Relaxed structures from a DFT study of Al(CH3)BrCl adsorbed on Al/Sc-terminated Al3Sc(111)

They can include metastable forms and reference structures, such as a clean host or a free molecule. Learned potentials proposed many of the starting structures, and made any amorphous part.

A slab (Al49BrCClH3Sc16), relaxed in rev-vdW-DF2 with the first 32 atoms held:
71
Lattice="11.5808 0 0 -5.7904 10.0292 0 0 0 25" pbc="T T F"
Sc 0 0 6
Al 2.895 0 6
Sc 5.79 0 6
Al 8.686 0 6
Al -1.448 2.507 6
Al 1.448 2.507 6
Al 4.343 2.507 6
Al 7.238 2.507 6
Sc -2.895 5.015 6
Al 0 5.015 6
Sc 2.895 5.015 6
Al 5.79 5.015 6
Al -4.343 7.522 6
Al -1.448 7.522 6
Al 1.448 7.522 6
Al 4.343 7.522 6
Al 1.448 0.836 8.364
Al 4.343 0.836 8.364
Al 7.238 0.836 8.364
Al 10.133 0.836 8.364
Sc 0 3.343 8.364
Al 2.895 3.343 8.364
Sc 5.79 3.343 8.364
Al 8.686 3.343 8.364
Al -1.448 5.85 8.364
Al 1.448 5.85 8.364
Al 4.343 5.85 8.364
Al 7.238 5.85 8.364
Sc -2.895 8.358 8.364
Al 0 8.358 8.364
Sc 2.895 8.358 8.364
Al 5.79 8.358 8.364
Sc 2.903 1.678 10.698
Al 5.779 1.697 10.746
Sc 8.697 1.663 10.73
Al -1.459 4.21 10.739
Sc -0.012 6.695 10.72
Sc 5.783 6.687 10.705
Al 1.446 9.181 10.739
Al 0.02 1.683 10.768
Al 1.413 4.167 10.771
Al 4.376 4.166 10.771
Al 7.224 4.173 10.818
Al -2.913 6.705 10.808
Al 2.89 6.736 10.775
Al -4.341 9.195 10.804
Al -1.497 9.177 10.77
Al 4.336 9.179 10.773
Sc 5.761 0.004 13.048
Al -1.399 2.619 13.034
Sc 2.902 5.029 13.053
Al 2.791 9.952 13.102
Sc 11.522 0.054 13.199
Al 4.355 2.537 13.238
Al 7.201 2.488 13.17
Al 1.48 2.551 13.19
Al 0.043 4.988 13.185
Al 5.751 5.014 13.222
Al 4.318 7.532 13.247
Al -4.359 7.577 13.23
Al -1.482 7.585 13.213
Al 2.864 0.006 13.251
Sc -2.891 5.017 13.269
Al 1.435 7.536 13.278
Al 8.394 2.845 15.498
Br 10.407 1.18 15.607
Cl -2.529 4.976 15.874
H 7.118 1.183 16.979
C 7.379 2.248 17.063
H 6.446 2.828 17.143
H 7.955 2.394 17.99

A slab (Al49BrCClH3Sc16), relaxed in rev-vdW-DF2 with the first 32 atoms held:
71
Lattice="11.5808 0 0 -5.7904 10.0292 0 0 0 25" pbc="T T F"
Sc 0 0 6
Al 2.895 0 6
Sc 5.79 0 6
Al 8.686 0 6
Al -1.448 2.507 6
Al 1.448 2.507 6
Al 4.343 2.507 6
Al 7.238 2.507 6
Sc -2.895 5.015 6
Al 0 5.015 6
Sc 2.895 5.015 6
Al 5.79 5.015 6
Al -4.343 7.522 6
Al -1.448 7.522 6
Al 1.448 7.522 6
Al 4.343 7.522 6
Al 1.448 0.836 8.364
Al 4.343 0.836 8.364
Al 7.238 0.836 8.364
Al 10.133 0.836 8.364
Sc 0 3.343 8.364
Al 2.895 3.343 8.364
Sc 5.79 3.343 8.364
Al 8.686 3.343 8.364
Al -1.448 5.85 8.364
Al 1.448 5.85 8.364
Al 4.343 5.85 8.364
Al 7.238 5.85 8.364
Sc -2.895 8.358 8.364
Al 0 8.358 8.364
Sc 2.895 8.358 8.364
Al 5.79 8.358 8.364
Sc 2.881 1.663 10.731
Al 5.797 1.693 10.744
Sc 8.673 1.674 10.701
Al 1.452 4.204 10.743
Sc 0.008 6.695 10.721
Sc 5.795 6.689 10.708
Al -1.452 9.18 10.737
Al -0.022 1.687 10.768
Al -1.422 4.169 10.764
Al 4.349 4.175 10.814
Al 7.198 4.165 10.776
Al -2.893 6.739 10.776
Al 2.909 6.702 10.805
Al -4.338 9.182 10.772
Al 1.489 9.177 10.763
Al 4.332 9.189 10.81
Al 1.394 2.616 13.034
Sc 5.82 0.005 13.051
Sc -2.903 5.03 13.053
Al -2.796 9.95 13.098
Sc 0.057 0.052 13.194
Al 4.379 2.498 13.166
Al 7.229 2.528 13.244
Al -1.473 2.559 13.178
Al -0.057 4.984 13.182
Al 5.813 5.012 13.23
Al -4.311 7.545 13.238
Al 1.488 7.597 13.203
Al 4.359 7.564 13.242
Al 8.705 0.005 13.252
Sc 2.888 5.014 13.269
Al -1.429 7.525 13.289
Al 3.198 2.838 15.497
Br 1.191 1.149 15.597
Cl 2.52 4.963 15.873
H 4.495 1.19 16.978
C 4.204 2.247 17.07
H 5.12 2.851 17.17
H 3.612 2.367 17.99

A slab (Al49BrCClH3Sc16), relaxed in rev-vdW-DF2 with the first 32 atoms held:
71
Lattice="11.5808 0 0 -5.7904 10.0292 0 0 0 25" pbc="T T F"
Sc 0 0 6
Al 2.895 0 6
Sc 5.79 0 6
Al 8.686 0 6
Al -1.448 2.507 6
Al 1.448 2.507 6
Al 4.343 2.507 6
Al 7.238 2.507 6
Sc -2.895 5.015 6
Al 0 5.015 6
Sc 2.895 5.015 6
Al 5.79 5.015 6
Al -4.343 7.522 6
Al -1.448 7.522 6
Al 1.448 7.522 6
Al 4.343 7.522 6
Al 1.448 0.836 8.364
Al 4.343 0.836 8.364
Al 7.238 0.836 8.364
Al 10.133 0.836 8.364
Sc 0 3.343 8.364
Al 2.895 3.343 8.364
Sc 5.79 3.343 8.364
Al 8.686 3.343 8.364
Al -1.448 5.85 8.364
Al 1.448 5.85 8.364
Al 4.343 5.85 8.364
Al 7.238 5.85 8.364
Sc -2.895 8.358 8.364
Al 0 8.358 8.364
Sc 2.895 8.358 8.364
Al 5.79 8.358 8.364
Al 0.006 1.694 10.746
Sc 2.88 1.675 10.7
Sc 8.672 1.662 10.723
Al 7.246 4.207 10.735
Sc 0.005 6.689 10.709
Sc 5.801 6.694 10.723
Al 4.341 9.179 10.736
Al 5.766 1.684 10.768
Al -1.442 4.175 10.816
Al 1.406 4.167 10.776
Al 4.366 4.169 10.762
Al -2.878 6.702 10.806
Al 2.899 6.741 10.778
Al -4.3 9.178 10.763
Al -1.456 9.191 10.817
Al 1.451 9.182 10.774
Al 7.177 2.624 13.004
Sc 0.031 0.006 13.054
Sc 2.882 5.031 13.053
Al 3 9.944 13.081
Sc 5.857 0.062 13.213
Al -1.417 2.5 13.178
Al 1.435 2.53 13.247
Al 4.31 2.562 13.178
Al 0.016 5.012 13.235
Al 5.723 4.981 13.177
Al 1.479 7.549 13.245
Al -4.298 7.603 13.197
Al -1.429 7.565 13.246
Al 2.92 0.01 13.256
Sc 8.673 5.011 13.271
Al 4.365 7.522 13.294
Cl 6.969 1.218 15.447
Al 8.862 2.728 15.48
Br 8.173 5.013 16.009
H 10.112 1.001 16.899
C 9.848 2.061 17.035
H -0.804 2.636 17.169
H 9.248 2.155 17.953

A slab (Al49BrCClH3Sc16), relaxed in rev-vdW-DF2 with the first 32 atoms held:
71
Lattice="11.5808 0 0 -5.7904 10.0292 0 0 0 25" pbc="T T F"
Sc 0 0 6
Al 2.895 0 6
Sc 5.79 0 6
Al 8.686 0 6
Al -1.448 2.507 6
Al 1.448 2.507 6
Al 4.343 2.507 6
Al 7.238 2.507 6
Sc -2.895 5.015 6
Al 0 5.015 6
Sc 2.895 5.015 6
Al 5.79 5.015 6
Al -4.343 7.522 6
Al -1.448 7.522 6
Al 1.448 7.522 6
Al 4.343 7.522 6
Al 1.448 0.836 8.364
Al 4.343 0.836 8.364
Al 7.238 0.836 8.364
Al 10.133 0.836 8.364
Sc 0 3.343 8.364
Al 2.895 3.343 8.364
Sc 5.79 3.343 8.364
Al 8.686 3.343 8.364
Al -1.448 5.85 8.364
Al 1.448 5.85 8.364
Al 4.343 5.85 8.364
Al 7.238 5.85 8.364
Sc -2.895 8.358 8.364
Al 0 8.358 8.364
Sc 2.895 8.358 8.364
Al 5.79 8.358 8.364
Sc 2.88 1.659 10.717
Sc 8.691 1.667 10.71
Sc 0.015 6.695 10.694
Al -4.334 9.207 10.724
Al -1.461 9.187 10.743
Al -0.01 1.728 10.757
Al 5.797 1.708 10.757
Al -1.43 4.183 10.784
Al 1.435 4.182 10.789
Al 4.35 4.159 10.797
Al 7.246 4.16 10.755
Al -2.886 6.723 10.807
Al 2.902 6.703 10.793
Sc 5.809 6.69 10.751
Al 1.492 9.176 10.761
Al 4.316 9.176 10.761
Sc -0.017 0.036 13.032
Sc 5.8 0.012 13.044
Al 5.749 4.989 13.068
Al 4.26 2.401 13.189
Al -1.446 2.538 13.241
Al 1.375 2.511 13.189
Al 7.219 2.51 13.193
Al -0.034 4.995 13.186
Sc 2.895 5.008 13.247
Sc 8.663 5.047 13.185
Al -4.381 7.642 13.221
Al -1.375 7.581 13.153
Al 1.471 7.585 13.21
Al 4.33 7.603 13.211
Al -2.913 9.972 13.219
Al 2.883 10.027 13.25
Al 4.718 3.931 15.293
Br 7.818 6.326 15.393
Cl 2.84 5.07 15.869
H 6.664 2.952 16.661
C 5.697 3.414 16.906
H 5.103 2.695 17.491
H 5.88 4.299 17.534

A slab (Al49BrCClH3Sc16), relaxed in rev-vdW-DF2 with the first 32 atoms held:
71
Lattice="11.5808 0 0 -5.7904 10.0292 0 0 0 25" pbc="T T F"
Sc 0 0 6
Al 2.895 0 6
Sc 5.79 0 6
Al 8.686 0 6
Al -1.448 2.507 6
Al 1.448 2.507 6
Al 4.343 2.507 6
Al 7.238 2.507 6
Sc -2.895 5.015 6
Al 0 5.015 6
Sc 2.895 5.015 6
Al 5.79 5.015 6
Al -4.343 7.522 6
Al -1.448 7.522 6
Al 1.448 7.522 6
Al 4.343 7.522 6
Al 1.448 0.836 8.364
Al 4.343 0.836 8.364
Al 7.238 0.836 8.364
Al 10.133 0.836 8.364
Sc 0 3.343 8.364
Al 2.895 3.343 8.364
Sc 5.79 3.343 8.364
Al 8.686 3.343 8.364
Al -1.448 5.85 8.364
Al 1.448 5.85 8.364
Al 4.343 5.85 8.364
Al 7.238 5.85 8.364
Sc -2.895 8.358 8.364
Al 0 8.358 8.364
Sc 2.895 8.358 8.364
Al 5.79 8.358 8.364
Sc 8.671 1.669 10.713
Al -2.901 6.705 10.746
Sc -0.01 6.704 10.714
Sc 5.782 6.67 10.698
Al -1.449 9.177 10.726
Al -0.027 1.675 10.758
Sc 2.882 1.653 10.752
Al 5.781 1.699 10.76
Al 7.19 4.148 10.768
Al -1.427 4.156 10.755
Al 1.418 4.18 10.794
Al 4.34 4.164 10.785
Al 2.893 6.697 10.784
Al -4.324 9.168 10.801
Al 1.489 9.174 10.754
Al 4.327 9.176 10.79
Sc 8.689 4.999 13.05
Sc 0.033 10.026 13.035
Al 1.435 2.552 13.067
Al 7.26 7.448 13.138
Sc 0.035 0 13.187
Al -1.431 2.53 13.191
Al 4.417 2.483 13.202
Sc 2.884 5.016 13.237
Al 5.817 4.964 13.215
Al -0.061 5.131 13.178
Al -1.489 7.56 13.216
Al 1.485 7.583 13.181
Al 4.336 7.551 13.188
Al -2.788 9.986 13.21
Al 2.904 10.011 13.247
Al 7.24 2.509 13.264
Al 1.043 3.991 15.292
Br 1.563 0.111 15.393
Cl 2.977 5.023 15.868
H -0.797 2.81 16.644
C 0.094 3.402 16.898
H 0.758 2.788 17.523
H -0.223 4.276 17.488
